Relaxed structures from a DFT study of the gas-phase protolysis SiH3N(CH3)2 + CH3OH → SiH2(N(CH3)2)(OCH3) + H2

They can include metastable forms and fragments. Learned potentials proposed many of the starting structures.

A free molecule (3 C, 11 H, 1 N, 1 O and 1 Si atoms, singlet), relaxed in ωB97X-D3(BJ):
17
pbc="F F F"
C -1.668 1.616 0.788
H -1.264 1.791 1.802
H -2.011 0.568 0.725
H -2.538 2.276 0.645
O -0.709 1.906 -0.211
Si 0.755 1.142 -0.203
H 1.447 1.443 1.08
H 1.439 1.698 -1.392
N 0.698 -0.561 -0.313
C 0.324 -1.218 -1.552
H 0.371 -0.507 -2.392
H 1.012 -2.054 -1.779
H -0.703 -1.628 -1.513
C 0.706 -1.437 0.841
H 1.012 -0.883 1.741
H 1.42 -2.271 0.7
H -0.29 -1.881 1.035
